Relaxed structures: TlInF3

Films of TlInF3 were cut with (100) or (101) faces. Each has the bulk's composition, and bare surfaces. Indices refer to the conventional cell of the ordered crystal (I4/mmm). The in-plane lattice was held at the bulk's, and all atoms relaxed.

TlInF3 (I4/mmm), relaxed in PBEsol:
{"group": "I4/mmm", "cell": {"a": 4.318, "c": 19.86}, "sites": [["F", "4e", 0, 0, 0.3253], ["F", "8g", 0, 0.5, 0.0917], ["In", "4e", 0, 0, 0.4315], ["Tl", "4e", 0, 0, 0.1819]]}

TlInF3 (I4/mmm), relaxed in r2SCAN+rVV10:
{"group": "I4/mmm", "cell": {"a": 4.259, "c": 20.039}, "sites": [["F", "4e", 0, 0, 0.3261], ["F", "8g", 0, 0.5, 0.0925], ["In", "4e", 0, 0, 0.4319], ["Tl", "4e", 0, 0, 0.1843]]}

The (100) surface of TlInF3 (I4/mmm), 8.6 Å film, relaxed in r2SCAN:
40
Lattice="20.1595 0 0 0 4.2945 0 0 0 19.4774" pbc="T T F"
F 7.879 0 6.282
F 12.28 0 6.282
Tl 6.333 2.147 6.412
Tl 13.826 2.147 6.412
F 3.35 2.147 6.653
F 16.809 2.147 6.653
In 1.357 2.147 6.922
In 18.803 2.147 6.922
F 1.658 0 7.066
F 18.501 0 7.066
In 8.692 0 8.232
In 11.468 0 8.232
F 8.19 2.147 8.332
F 11.969 2.147 8.332
F 6.557 0 8.587
F 13.602 0 8.587
Tl 3.637 0 8.939
Tl 16.523 0 8.939
F 1.678 2.147 9.003
F 18.482 2.147 9.003
F 8.402 0 10.475
F 11.757 0 10.475
Tl 6.443 2.147 10.538
Tl 13.716 2.147 10.538
F 3.522 2.147 10.89
F 16.637 2.147 10.89
F 1.89 0 11.146
F 18.27 0 11.146
In 1.388 2.147 11.245
In 18.772 2.147 11.245
F 8.421 2.147 12.411
F 11.738 2.147 12.411
In 8.723 0 12.555
In 11.436 0 12.555
F 6.729 0 12.824
F 13.43 0 12.824
Tl 3.747 0 13.065
Tl 16.413 0 13.065
F 2.201 2.147 13.196
F 17.959 2.147 13.196

The (100) surface of TlInF3 (I4/mmm), 8.6 Å film, relaxed in PBEsol:
40
Lattice="19.8607 0 0 0 4.3181 0 0 0 19.4774" pbc="T T F"
F 7.758 0 6.273
F 12.103 0 6.273
Tl 6.242 2.159 6.389
Tl 13.618 2.159 6.389
F 3.341 2.159 6.592
F 16.52 2.159 6.592
In 1.352 2.159 6.895
In 18.509 2.159 6.895
F 1.648 0 7.015
F 18.212 0 7.015
In 8.55 0 8.237
In 11.31 0 8.237
F 8.069 2.159 8.33
F 11.792 2.159 8.33
F 6.424 0 8.591
F 13.437 0 8.591
Tl 3.57 0 8.943
Tl 16.29 0 8.943
F 1.675 2.159 8.982
F 18.186 2.159 8.982
F 8.255 0 10.495
F 11.605 0 10.495
Tl 6.36 2.159 10.534
Tl 13.501 2.159 10.534
F 3.507 2.159 10.886
F 16.354 2.159 10.886
F 1.862 0 11.147
F 17.999 0 11.147
In 1.38 2.159 11.24
In 18.481 2.159 11.24
F 8.282 2.159 12.462
F 11.579 2.159 12.462
In 8.579 0 12.582
In 11.282 0 12.582
F 6.589 0 12.886
F 13.271 0 12.886
Tl 3.688 0 13.088
Tl 16.173 0 13.088
F 2.172 2.159 13.205
F 17.688 2.159 13.205

The (101) surface of TlInF3 (I4/mmm), 12.7 Å film, relaxed in r2SCAN:
30
Lattice="4.2945 0 0 -2.1472 10.3058 0 0 0 25.0804" pbc="T T F"
F 0 1.124 6.409
In 2.147 1.225 6.614
F 2.147 3.149 7.43
Tl 2.147 5.898 7.529
F 0 7.32 7.972
F 2.147 0.583 8.626
Tl 0 2.685 9.319
F 0 5.338 9.826
F 2.147 6.955 10.03
In 0 7.461 10.093
In 0 10.126 10.716
F 0 0.273 10.905
F 2.147 1.912 11.03
Tl 2.147 4.876 11.835
F 0 6.634 12.168
F 0 10.256 12.913
Tl 0 1.709 13.246
F 0 4.672 14.05
F 2.147 6.311 14.176
In 0 6.764 14.365
In 0 9.429 14.988
F 2.147 9.935 15.05
F 2.147 1.246 15.254
Tl 2.147 3.899 15.761
F 0 6.002 16.454
F 0 9.57 17.108
Tl 0 0.686 17.551
F 0 3.435 17.651
In 0 5.359 18.466
F 2.147 5.46 18.672

The (101) surface of TlInF3 (I4/mmm), 12.7 Å film, relaxed in PBEsol:
30
Lattice="4.3181 0 0 -2.1591 10.1624 0 0 0 25.0804" pbc="T T F"
F 0 1.147 6.249
In 2.159 1.268 6.56
F 2.159 3.185 7.419
Tl 2.159 5.847 7.43
F 0 7.11 7.978
F 2.159 0.509 8.538
Tl 0 2.617 9.288
F 0 5.172 9.97
F 2.159 6.804 9.997
In 0 7.299 10.105
In 0 9.969 10.658
F 0 0.244 10.839
F 2.159 1.904 10.938
Tl 2.159 4.811 11.869
F 0 6.567 12.227
F 0 10.088 12.853
Tl 0 1.682 13.212
F 0 4.589 14.142
F 2.159 6.248 14.242
In 0 6.686 14.422
In 0 9.356 14.975
F 2.159 1.321 15.11
F 2.159 9.85 15.083
Tl 2.159 3.875 15.793
F 0 5.983 16.542
F 0 9.545 17.103
Tl 0 0.645 17.651
F 0 3.308 17.662
In 0 5.224 18.52
F 2.159 5.345 18.832

The (101) surface of TlInF3 (I4/mmm), 12.7 Å film, relaxed in r2SCAN+rVV10:
30
Lattice="4.2589 0 0 -2.1295 10.2422 0 0 0 25.0804" pbc="T T F"
F 0 1.106 6.502
In 2.129 1.215 6.696
F 2.129 3.144 7.506
Tl 2.129 5.88 7.562
F 0 7.379 7.962
F 2.129 0.621 8.718
Tl 0 2.695 9.373
F 0 5.341 9.719
F 2.129 6.936 10.03
In 0 7.455 10.076
In 0 10.083 10.789
F 0 0.301 10.996
F 2.129 1.933 11.118
Tl 2.129 4.815 11.786
F 0 6.556 12.107
F 0 10.229 12.974
Tl 0 1.728 13.294
F 0 4.61 13.962
F 2.129 6.243 14.084
In 0 6.702 14.292
In 0 9.33 15.005
F 2.129 9.85 15.05
F 2.129 1.203 15.362
Tl 2.129 3.849 15.707
F 0 5.922 16.362
F 0 9.407 17.118
Tl 0 0.663 17.519
F 0 3.4 17.575
In 0 5.329 18.384
F 2.129 5.438 18.579
